Relaxed structures: Fm-3m Tl2PtCl6(110) on P42/mnm SnO2(110)

1 cell of Tl2PtCl6(110) on 3 of SnO2(110), with [1-10] along [1-10]; the film is strained by −0.9% and −2.0% in the plane and +1.4% along its normal. The learned potential PET-MAD placed the film on the substrate, for up to three pairs of terminations. DFT then relaxed up to 6 Å on each side of the interface, with the rest of the substrate held and the rest of the film rigid, and the same atoms of each slab alone.

The interface (36 Cl, 72 O, 6 Pt, 36 Sn and 12 Tl atoms), relaxed in r2SCAN+rVV10:
162
Lattice="0 6.7203 0 -9.6145 0 0 0 0 56" pbc="T T F"
O -6.411 0 7.123
O -3.206 0 7.123
O -0.001 0 7.123
O -8.012 2.111 8.297
O -4.807 2.111 8.297
O -1.602 2.111 8.297
O -8.013 4.6 8.294
O -4.808 4.6 8.294
O -1.603 4.6 8.294
Sn -8.012 6.716 8.289
Sn -4.808 6.716 8.289
Sn -1.603 6.716 8.289
Sn -6.411 3.356 8.559
Sn -3.206 3.356 8.559
Sn -0.001 3.356 8.559
O -9.613 6.716 9.736
O -6.408 6.716 9.736
O -3.203 6.716 9.736
O -6.41 3.359 10.552
O -3.205 3.359 10.552
O -0.001 3.359 10.552
O -8.012 1.313 11.83
O -4.807 1.313 11.83
O -1.602 1.313 11.83
O -8.012 5.403 11.831
O -4.807 5.403 11.831
O -1.603 5.403 11.831
Sn -6.41 6.718 11.783
Sn -3.205 6.718 11.783
Sn 0 6.718 11.783
Sn -8.012 3.358 11.872
Sn -4.808 3.358 11.872
Sn -1.603 3.358 11.872
O -6.41 3.36 13.129
O -3.205 3.36 13.129
O 0 3.36 13.129
O -6.41 0 13.877
O -3.205 0 13.877
O 0 0 13.877
Sn -8.012 0 15.183
Sn -4.807 0 15.183
Sn -1.602 0 15.183
O -8.012 2.054 15.183
O -4.807 2.054 15.183
O -1.602 2.054 15.183
Sn -6.41 3.36 15.183
Sn -3.205 3.36 15.183
Sn 0 3.36 15.183
O -8.012 4.666 15.183
O -4.807 4.666 15.183
O -1.602 4.666 15.183
O -6.41 0 16.489
O -3.205 0 16.489
O 0 0 16.489
O -6.41 3.36 17.237
O -3.205 3.36 17.237
O 0 3.36 17.237
Sn -6.41 0 18.543
Sn -3.205 0 18.543
Sn 0 0 18.543
O -8.012 1.306 18.543
O -4.807 1.306 18.543
O -1.602 1.306 18.543
Sn -8.012 3.36 18.543
Sn -4.807 3.36 18.543
Sn -1.602 3.36 18.543
O -8.012 5.414 18.543
O -4.807 5.414 18.543
O -1.602 5.414 18.543
O -6.41 3.36 19.849
O -3.205 3.36 19.849
O 0 3.36 19.849
O -6.41 0 20.597
O -3.205 0 20.597
O 0 0 20.597
Sn -4.807 6.709 21.835
O -8.004 2.043 21.917
O -4.807 2.038 21.919
O -1.611 2.043 21.917
Sn -6.404 3.362 21.932
Sn -3.211 3.362 21.932
Sn 0 3.367 21.915
O -8.002 4.672 21.87
O -4.807 4.664 21.856
O -1.613 4.672 21.871
Sn -8.022 6.716 21.891
Sn -1.592 6.716 21.891
O -6.385 6.664 23.169
O -3.23 6.663 23.169
O 0 6.689 23.238
O 0 3.446 23.924
O -6.371 3.43 23.985
O -3.244 3.43 23.984
O -7.949 1.276 25.202
O -1.665 1.276 25.202
Sn -6.406 6.698 25.152
Sn -3.209 6.698 25.151
Sn 0 0.066 25.305
Sn -7.985 3.371 25.325
Sn -1.63 3.371 25.324
O -4.807 1.242 25.393
Sn -4.807 3.348 25.468
O -8.01 5.478 25.469
O -4.808 5.461 25.494
O -1.605 5.478 25.47
O -0.001 3.148 26.419
O -6.44 3.313 26.623
O -3.175 3.313 26.624
Cl -0.001 0.971 27.819
Cl -9.607 4.555 28.411
Tl -7.064 3.099 29.482
Tl -2.537 3.097 29.475
Pt -9.606 6.398 29.735
Cl -7.271 6.412 29.677
Cl -2.326 6.401 29.694
Cl -9.608 1.646 31.048
Cl -4.806 4.77 31.438
Cl -4.79 1.504 31.46
Cl -9.596 5.073 31.621
Cl -7.12 3.147 33.097
Pt -4.797 3.151 33.105
Cl -2.474 3.17 33.098
Tl -7.2 6.55 33.155
Tl -2.387 6.551 33.155
Cl -4.784 1.519 34.766
Cl -4.812 4.795 34.758
Cl -9.611 1.429 34.931
Cl -9.585 4.874 34.933
Tl -7.181 3.146 36.584
Tl -2.41 3.158 36.58
Pt -9.599 6.512 36.584
Cl -7.269 6.494 36.586
Cl -2.314 6.522 36.581
Cl -0.004 1.435 38.232
Cl -9.592 4.879 38.241
Cl -4.777 1.514 38.408
Cl -4.804 4.789 38.406
Cl -2.462 3.134 40.061
Cl -7.121 3.162 40.056
Pt -4.792 3.152 40.059
Tl -7.217 6.518 40.055
Tl -2.374 6.506 40.059
Cl -4.784 1.519 41.716
Cl -4.812 4.795 41.707
Cl -9.611 1.429 41.88
Cl -9.585 4.874 41.883
Tl -7.174 3.153 43.546
Tl -2.412 3.153 43.544
Pt -9.601 6.513 43.54
Cl -7.27 6.519 43.546
Cl -2.316 6.498 43.535
Cl 0.001 1.431 45.199
Cl -9.599 4.875 45.197
Cl -4.788 1.51 45.384
Cl -4.794 4.79 45.385
Cl -7.132 3.15 47.031
Tl -7.093 6.521 46.952
Tl -2.495 6.512 46.963
Pt -4.797 3.15 47.06
Cl -2.462 3.15 47.052
Cl -4.806 1.494 48.681
Cl -4.811 4.803 48.684

The strained slab of Fm-3m Tl2PtCl6(110) alone (36 Cl, 6 Pt and 12 Tl atoms), relaxed in r2SCAN+rVV10:
54
Lattice="0 6.7203 0 -9.6145 0 0 0 0 34.56" pbc="T T F"
Cl -9.61 1.475 6.962
Cl -9.608 4.885 6.965
Pt -9.606 6.542 8.575
Cl -7.276 6.544 8.594
Cl -2.321 6.54 8.603
Tl -7.376 3.183 8.706
Tl -2.219 3.186 8.706
Cl -9.605 1.46 10.25
Cl -9.601 4.906 10.253
Cl -4.791 1.55 10.414
Cl -4.805 4.811 10.407
Cl -7.121 3.173 12.065
Pt -4.798 3.184 12.065
Cl -2.474 3.195 12.068
Tl -7.211 6.543 12.052
Tl -2.381 6.546 12.053
Cl -4.785 1.551 13.725
Cl -4.813 4.826 13.717
Cl -9.612 1.461 13.89
Cl -9.586 4.905 13.892
Tl -7.182 3.177 15.544
Tl -2.411 3.189 15.539
Pt -9.6 6.544 15.543
Cl -7.271 6.525 15.545
Cl -2.315 6.553 15.54
Cl -0.005 1.466 17.192
Cl -9.593 4.911 17.2
Cl -4.779 1.545 17.367
Cl -4.805 4.821 17.365
Cl -7.122 3.193 19.015
Pt -4.793 3.183 19.018
Cl -2.463 3.165 19.02
Tl -7.218 6.55 19.014
Tl -2.375 6.537 19.019
Cl -4.785 1.551 20.675
Cl -4.813 4.826 20.667
Cl -9.612 1.461 20.84
Cl -9.586 4.905 20.842
Tl -7.175 3.184 22.506
Tl -2.413 3.185 22.504
Pt -9.602 6.545 22.5
Cl -2.317 6.53 22.494
Cl -7.271 6.551 22.505
Cl 0 1.463 24.158
Cl -9.6 4.907 24.157
Cl -4.789 1.541 24.344
Cl -4.795 4.821 24.345
Tl -2.496 6.543 25.922
Tl -7.094 6.552 25.911
Cl -7.133 3.182 25.99
Pt -4.798 3.181 26.019
Cl -2.463 3.182 26.011
Cl -4.807 1.526 27.641
Cl -4.812 4.834 27.643
